Relaxed surfaces of Bi2WTe2O10 (C2/c)

Miller indices refer to the conventional cell with roughly a = 12.7 Å, b = 5.7 Å, c = 12.5 Å, beta = 91.2°. A slab's termination, or an adsorbate's site, needn't be the most stable one. Unless it was free, the lattice is the bulk crystal's, which may come from another functional.

A (001) slab (4 Bi, 20 O, 4 Te and 2 W atoms), relaxed in r2SCAN+rVV10:
30
Lattice="5.587 0 0 -2.7935 6.1921 0 0 0 25.7944" pbc="T T F"
O 0.603 5.334 7.454
O 2.75 3.32 7.639
Bi 3.847 1.219 7.865
O 0.353 0.122 8.031
Te 1.184 3.864 8.469
O 2.292 1.137 9.552
W -1.868 6.106 9.717
O -0.646 1.592 9.803
O -0.906 4.629 9.816
O 1.956 4.887 9.918
Te 3.99 2.483 11.204
O 0.521 0.043 11.617
O 3.369 0.93 12.124
O -0.075 2.782 12.269
Bi 1.462 5.102 12.357
Bi 1.332 1.091 13.437
O 2.868 3.411 13.525
O -0.575 5.262 13.67
O 2.272 6.149 14.177
Te -1.197 3.709 14.591
O 0.838 1.305 15.876
O 3.7 1.563 15.979
O 3.44 4.601 15.991
W 4.662 0.087 16.077
O 0.501 5.055 16.243
Te 1.61 2.329 17.325
O 2.441 6.07 17.763
Bi -1.054 4.973 17.929
O 0.043 2.872 18.156
O 2.19 0.859 18.34

A (001) slab (4 Bi, 20 O, 4 Te and 2 W atoms), relaxed in r2SCAN+rVV10:
30
Lattice="5.587 0 0 -2.7935 6.1921 0 0 0 28.0239" pbc="T T F"
Bi 1.699 4.953 7.67
O -0.329 4.686 8.22
O 2.822 3.47 8.619
O 4.973 0.21 9
Te -1.154 3.708 9.678
O 0.789 4.803 10.78
W 4.652 0.049 10.897
O 0.639 1.409 10.908
O -1.981 4.885 10.866
O 3.519 1.382 11.008
Te 1.522 2.308 12.273
O 2.245 6.041 12.762
O 2.204 0.825 13.27
O -0.008 2.587 13.391
Bi -1.439 4.923 13.501
Bi 4.233 0.975 14.522
O 2.801 3.311 14.633
O 0.589 5.074 14.754
O -2.245 6.049 15.262
Te 1.272 3.591 15.751
O -0.726 4.516 17.016
O 2.155 4.49 17.116
W -1.859 5.85 17.127
O 4.774 1.013 17.158
O 2.005 1.096 17.244
Te 3.947 2.191 18.346
O -2.179 5.689 19.024
O -0.028 2.428 19.405
O 3.122 1.213 19.804
Bi 1.094 0.945 20.354

A (001) slab (8 Bi, 40 O, 8 Te and 4 W atoms), relaxed in r2SCAN+rVV10 with the first 36 atoms held:
60
Lattice="5.587 0 0 -2.7935 6.1921 0 0 0 37.9635" pbc="T T F"
O 3.377 0.951 12.135
O -0.018 2.719 12.307
Bi 1.438 5.074 12.34
Bi 1.355 1.119 13.455
O 2.812 3.473 13.488
O -0.584 5.241 13.66
O 2.272 6.139 14.11
Te -1.287 3.763 14.61
O 3.474 1.294 15.836
O 0.628 1.361 15.891
W 1.78 6.119 15.939
O 3.421 4.684 15.988
O 0.681 4.752 16.043
Te 1.506 2.282 17.269
O 2.272 6.098 17.769
O 2.21 0.804 18.219
O 0.018 2.572 18.391
Bi -1.438 4.927 18.424
Bi 4.231 0.972 19.539
O 2.775 3.326 19.572
O 0.584 5.095 19.744
O -2.272 5.992 20.194
Te 1.287 3.616 20.695
O 2.113 1.147 21.92
O 4.959 1.214 21.976
W -1.78 5.972 22.024
O 2.166 4.537 22.072
O -0.681 4.605 22.128
Te 4.081 2.135 23.354
O -2.272 5.952 23.854
O 3.377 0.657 24.304
O -0.018 2.426 24.476
Bi 1.438 4.78 24.509
Bi 1.355 0.825 25.624
O 2.812 3.179 25.657
O -0.584 4.948 25.829
O 0.668 5.315 7.473
O 2.821 3.3 7.631
Bi 3.92 1.196 7.875
O 0.418 0.099 8.062
Te 1.26 3.838 8.474
O 2.349 1.141 9.566
O -0.591 1.571 9.818
W -1.798 6.095 9.751
O -0.803 4.637 9.868
O 2.047 4.837 9.929
Te 4.049 2.473 11.211
O 0.554 0.038 11.632
O 2.239 5.86 26.332
Te -1.255 3.426 26.753
O 0.746 1.061 28.035
O 3.597 1.261 28.095
O 3.385 4.327 28.146
W 1.798 5.995 28.212
O 0.444 4.757 28.397
Te 1.534 2.06 29.489
O 2.375 5.799 29.902
Bi -1.126 4.703 30.088
O -0.027 2.599 30.332
O 2.125 0.584 30.491
